Relaxed surfaces of Ti2CO (R-3m)

Miller indices refer to the conventional cell with roughly a = 3.0 Å, c = 14.9 Å. A slab's termination, or an adsorbate's site, needn't be the most stable one. Unless it was free, the lattice is the bulk crystal's, which may come from another functional.

A (10-14) slab (7 C, 7 O and 14 Ti atoms), relaxed in r2SCAN:
28
Lattice="3.0255 0 0 0 6.1327 0 0 0 27.7507" pbc="T T F"
C 1.513 4.613 7.321
O 1.513 1.593 7.421
Ti 0 3.221 7.541
Ti 0 6.079 7.529
Ti 1.513 4.696 9.53
C 0 0.004 9.57
Ti 1.513 1.424 9.609
O 0 3.081 9.554
Ti 0 0.054 11.645
C 1.513 1.498 11.717
O 1.513 4.565 11.721
Ti 0 2.942 11.806
Ti 1.513 1.548 13.817
C 0 2.985 13.875
Ti 1.513 4.423 13.934
O 0 6.052 13.875
Ti 0 3.029 15.945
O 1.513 1.406 16.03
C 1.513 4.473 16.034
Ti 0 5.916 16.106
Ti 1.513 4.547 18.141
Ti 1.513 1.274 18.22
O 0 2.889 18.197
C 0 5.967 18.181
Ti 0 2.75 20.21
Ti 0 6.024 20.221
O 1.513 4.378 20.33
C 1.513 1.357 20.429

A (0001) slab (6 C, 6 O and 12 Ti atoms), relaxed in r2SCAN:
24
Lattice="3.0255 0 0 0 5.2403 0 0 0 29.821" pbc="T T F"
O 0 0.093 7.607
Ti 1.513 4.451 8.591
Ti 0 1.667 8.718
C 0 3.501 9.834
C 1.513 0.871 9.897
Ti 1.513 2.655 11.009
Ti 0 5.211 11.044
O 0 1.757 12.381
O 1.513 4.352 12.386
Ti 1.513 0.876 13.763
Ti 0 3.492 13.767
C 0 0 14.911
C 1.513 2.62 14.911
Ti 0 1.748 16.054
Ti 1.513 4.364 16.058
O 1.513 0.888 17.435
O 0 3.483 17.44
Ti 0 0.029 18.777
Ti 1.513 2.586 18.812
C 1.513 4.369 19.924
C 0 1.739 19.987
Ti 0 3.574 21.103
Ti 1.513 0.79 21.23
O 0 5.148 22.214

A (10-17) slab (14 C, 14 O and 28 Ti atoms), relaxed in r2SCAN:
56
Lattice="6.051 0 0 -1.5127 7.9235 0 0 0 26.3672" pbc="T T F"
O 0 4.491 7.428
Ti 1.431 3.233 7.9
Ti 4.619 3.235 7.9
C 3.025 1.784 8.09
C 0 1.777 8.215
Ti 1.548 0.489 8.74
Ti 4.501 0.505 8.724
O 1.532 6.889 9.045
O 4.519 6.873 9.048
Ti -0.006 5.281 9.372
Ti 3.03 5.363 9.515
C 1.512 3.908 9.821
C 4.537 3.906 9.824
Ti 3.025 2.522 10.217
Ti -0.002 2.509 10.261
O 1.523 0.955 10.688
O 4.526 0.951 10.679
Ti 1.499 7.294 11.198
Ti 4.553 7.296 11.181
C 0 5.901 11.489
C 3.026 5.897 11.497
Ti 1.499 4.485 11.815
Ti 4.551 4.487 11.82
O -0.001 2.967 12.369
O 3.026 2.961 12.36
Ti 1.518 1.388 12.847
Ti 4.535 1.409 12.869
C 6.049 0.002 13.179
C 1.515 7.922 13.189
Ti -0.005 6.535 13.52
Ti 3.029 6.515 13.499
O 1.514 4.957 13.998
O 4.538 4.963 14.007
Ti 3.013 3.436 14.548
Ti 0.014 3.439 14.552
C 1.513 2.022 14.878
C 4.538 2.027 14.87
Ti 0.014 0.629 15.169
Ti 3.011 0.628 15.186
O -0.01 6.969 15.68
O 3.038 6.973 15.688
Ti 1.514 5.414 16.106
Ti 4.539 5.402 16.15
C 0.001 4.016 16.546
C 3.027 4.018 16.543
Ti 4.534 2.561 16.852
Ti 1.518 2.643 16.995
O -0.019 1.035 17.322
O 3.045 1.051 17.319
Ti -0.035 7.434 17.627
Ti 3.063 7.419 17.643
C 1.512 6.146 18.152
C 4.539 6.14 18.277
Ti 0.082 4.691 18.467
Ti 2.944 4.689 18.467
O 1.513 3.432 18.939

A (10-17) slab (7 C, 7 O and 14 Ti atoms), relaxed in r2SCAN with the first 10 atoms held:
28
Lattice="3.0255 0 0 -1.5127 7.9235 0 0 0 25.8625" pbc="T T F"
Ti 1.513 7.305 11.188
C 0 5.902 11.517
Ti 1.513 4.499 11.846
O 0 2.951 12.35
Ti 1.513 1.403 12.855
C 0 0 13.184
Ti 0 6.521 13.512
O 1.513 4.973 14.017
Ti 0 3.425 14.522
C 1.513 2.022 14.85
O 0 4.556 7.519
Ti 1.513 3.359 7.917
C 0 1.77 8.17
Ti 1.513 0.529 8.71
O 1.513 6.906 9.069
Ti 0 5.297 9.417
C 1.513 3.909 9.855
Ti 0 2.504 10.244
O 1.513 0.95 10.679
Ti 0 0.615 15.163
O 0 6.959 15.668
Ti 1.513 5.39 16.141
C 0 4.003 16.548
Ti 1.513 2.56 16.872
O 0 1.038 17.304
Ti 0 7.449 17.599
C 1.513 6.137 18.199
Ti 0 4.768 18.467

A (01-12) slab (6 C, 6 O and 12 Ti atoms), relaxed in r2SCAN:
24
Lattice="3.0255 0 0 0 5.3344 0 0 0 29.4795" pbc="T T F"
Ti 0 3.3 7.612
C 1.513 4.338 8.449
O 0 1.784 8.738
Ti 0 5.222 9.625
Ti 1.513 2.696 9.924
C 0 3.626 11.036
O 1.513 0.918 11.056
Ti 1.513 4.419 12.209
Ti 0 1.956 12.303
O 0 0.095 13.504
C 1.513 2.764 13.508
Ti 0 3.561 14.706
Ti 1.513 1.102 14.774
C 0 1.899 15.971
O 1.513 4.568 15.975
Ti 1.513 2.707 17.177
Ti 0 0.244 17.271
C 1.513 1.037 18.444
O 0 3.745 18.423
Ti 0 1.967 19.555
Ti 1.513 4.776 19.855
O 1.513 2.879 20.741
C 0 0.325 21.03
Ti 1.513 1.363 21.868

A (1 0 -1 10) slab (8 C, 8 O and 16 Ti atoms), relaxed in r2SCAN:
32
Lattice="3.0255 0 0 0 10.0839 0 0 0 24.9797" pbc="T T F"
Ti 0 5.504 7.423
C 1.513 4.199 7.906
O 0 9.221 8.1
Ti 1.513 8.041 8.56
Ti 0 3.006 8.711
C 0 6.558 9.163
O 1.513 1.574 9.269
Ti 1.513 5.264 9.819
Ti 0 0.079 9.862
O 0 3.811 10.546
C 1.513 8.819 10.498
Ti 0 7.449 11.039
Ti 1.513 2.308 11.286
C 0 0.987 11.809
O 1.513 6.062 11.846
Ti 1.513 9.761 12.369
Ti 0 4.605 12.61
O 0 8.304 13.134
C 1.513 3.295 13.171
Ti 0 1.974 13.694
Ti 1.513 6.917 13.941
O 1.513 0.472 14.434
C 0 5.547 14.482
Ti 1.513 4.204 15.117
Ti 0 9.102 15.161
O 0 2.708 15.711
C 1.513 7.808 15.817
Ti 1.513 1.277 16.269
Ti 0 6.325 16.42
O 1.513 5.145 16.88
C 0 0.084 17.073
Ti 1.513 8.862 17.557

A (11-26) slab (8 C, 8 O and 16 Ti atoms), relaxed in r2SCAN:
32
Lattice="5.2403 0 0 1.7468 5.8787 0 0 0 24.9588" pbc="T T F"
Ti 5.513 3.089 7.493
C 1.763 4.24 7.904
O 1.025 1.389 8.019
Ti 3.313 5.311 8.634
Ti 2.641 2.47 8.745
C 4.366 3.558 9.134
O 3.467 0.598 9.345
Ti 6.056 4.577 9.768
Ti 5.196 1.761 9.904
C 1.754 2.773 10.546
O 2.614 5.679 10.501
Ti 3.563 3.753 11.086
Ti 2.658 0.992 11.261
C 4.386 1.98 11.831
O 5.218 4.927 11.839
Ti 6.108 2.976 12.425
Ti 5.246 0.217 12.533
C 1.728 1.213 13.128
O 2.643 4.145 13.12
Ti 3.456 2.201 13.698
Ti 4.297 5.319 13.872
C 4.36 0.42 14.412
O 5.247 3.393 14.457
Ti 0.918 1.432 15.055
Ti 1.804 4.495 15.191
O 2.646 2.595 15.614
C 3.495 5.514 15.824
Ti 3.473 0.723 16.213
Ti 4.548 3.761 16.325
O 5.089 1.805 16.94
C 6.097 4.832 17.054
Ti 0.601 0.105 17.465

A (12-38) slab (12 C, 12 O and 24 Ti atoms), relaxed in r2SCAN:
48
Lattice="6.1327 0 0 -2.9852 7.4272 0 0 0 25.9979" pbc="T T F"
Ti 2.939 0.982 7.562
C 1.522 7.408 8.169
O -1.412 7.252 8.277
Ti 1.487 3.475 8.389
C 3.09 2.469 8.927
Ti 2.999 6.364 9.065
O 0.11 2.449 9.218
Ti 0.096 6.215 9.23
Ti 4.569 1.302 9.792
C 1.653 4.935 9.818
Ti 1.623 1.213 10.019
O -1.436 5.01 10.053
Ti 3.126 3.664 10.648
O 0.033 0.003 10.785
C 3.156 0.019 10.834
Ti 0.182 3.783 10.843
Ti 1.621 6.146 11.603
C 1.67 2.52 11.699
O 4.705 2.517 11.681
Ti -1.289 6.221 11.767
Ti 3.103 1.237 12.507
Ti 0.211 1.325 12.598
C 0.168 4.979 12.571
O 3.229 5.006 12.567
O 4.721 0.038 13.431
C 1.649 0.065 13.427
Ti 1.606 3.719 13.4
Ti -1.286 3.807 13.491
Ti 0.121 6.251 14.231
C 0.148 2.524 14.298
O 3.245 2.527 14.316
Ti 3.344 6.326 14.394
Ti 1.636 1.261 15.155
C -1.339 5.025 15.164
O 1.784 5.041 15.213
Ti 4.824 1.38 15.35
O 3.253 0.034 15.945
Ti 0.194 3.83 15.979
C 0.164 0.109 16.18
Ti 3.381 3.742 16.205
O 1.707 2.595 16.78
Ti -1.264 6.256 16.768
Ti 1.966 6.107 16.933
C 4.86 2.575 17.071
Ti 0.33 1.569 17.609
O 0.244 5.219 17.721
C 3.442 5.063 17.829
Ti -1.122 4.062 18.436
